Relaxed crystal structures

Ni2CoWO6 (R3), relaxed in r2SCAN:
{"group": "R3", "cell": {"a": 5.06, "c": 13.871}, "sites": [["Co", "3a", 0, 0, 0.36], ["Ni", "3a", 0, 0, 0.6518], ["Ni", "3a", 0, 0, 0.8526], ["W", "3a", 0, 0, 0.157], ["O", "9b", 0.2938, -0.0098, 0.2479], ["O", "9b", 0.6676, 0.9719, 0.753]]}

Li2VWO6 (P1), relaxed in r2SCAN:
{"group": "P1", "cell": {"a": 4.967, "b": 5.066, "c": 5.292, "alpha": 117.57, "beta": 90.1, "gamma": 118.93}, "sites": [["Li", "1a", 0, 0, 0], ["Li", "1a", 0.4698, 0.9926, 0.4955], ["V", "1a", 0.775, 0.5447, 0.3477], ["W", "1a", 0.2508, 0.5488, 0.8526], ["O", "1a", 0.058, 0.7392, 0.1479], ["O", "1a", 0.1597, 0.7408, 0.6574], ["O", "1a", 0.4253, 0.5043, 0.142], ["O", "1a", 0.5386, 0.4938, 0.6426], ["O", "1a", 0.6714, 0.1205, 0.1485], ["O", "1a", 0.9097, 0.1044, 0.6459]]}

Li2MnWO6 (R3), relaxed in r2SCAN:
{"group": "R3", "cell": {"a": 4.982, "c": 13.16}, "sites": [["Li", "3a", 0, 0, 0.283], ["Li", "3a", 0, 0, 0.7894], ["Mn", "3a", 0, 0, 0.5025], ["W", "3a", 0, 0, 1.0029], ["O", "9b", 0.0524, 0.3405, 0.0775], ["O", "9b", 0.6641, 0.9481, 0.5766]]}

Li2MnWO6 (R-3), relaxed in r2SCAN:
{"group": "R-3", "cell": {"a": 5.024, "c": 12.996}, "sites": [["Li", "6c", 0, 0, 0.2759], ["Mn", "3b", 0, 0, 0.5], ["W", "3a", 0, 0, 0], ["O", "18f", 0.0571, 0.3403, 0.082]]}

Li2MnWO6 (R3), relaxed in r2SCAN:
{"group": "R3", "cell": {"a": 4.986, "c": 14.088}, "sites": [["Li", "3a", 0, 0, 0.37], ["Li", "3a", 0, 0, 0.6481], ["Mn", "3a", 0, 0, 0.855], ["W", "3a", 0, 0, 0.1649], ["O", "9b", 0.3255, 0.0384, 0.2537], ["O", "9b", 0.6799, 0.9746, 0.769]]}

LiV2WO6 (R3), relaxed in r2SCAN:
{"group": "R3", "cell": {"a": 5.035, "c": 13.896}, "sites": [["Li", "3a", 0, 0, 0.287], ["V", "3a", 0, 0, 0.8097], ["V", "3a", 0, 0, 0.5004], ["W", "3a", 0, 0, 1.0028], ["O", "9b", 0.0227, 0.3302, 0.0745], ["O", "9b", 0.6456, 0.9536, 0.5764]]}

LiCr2WO6 (R3), relaxed in r2SCAN:
{"group": "R3", "cell": {"a": 5.024, "c": 13.787}, "sites": [["Li", "3a", 0, 0, 0.287], ["Cr", "3a", 0, 0, 0.8147], ["Cr", "3a", 0, 0, 0.5053], ["W", "3a", 0, 0, 0.0111], ["O", "9b", 0.0203, 0.3363, 0.0827], ["O", "9b", 0.6418, 0.9484, 0.578]]}
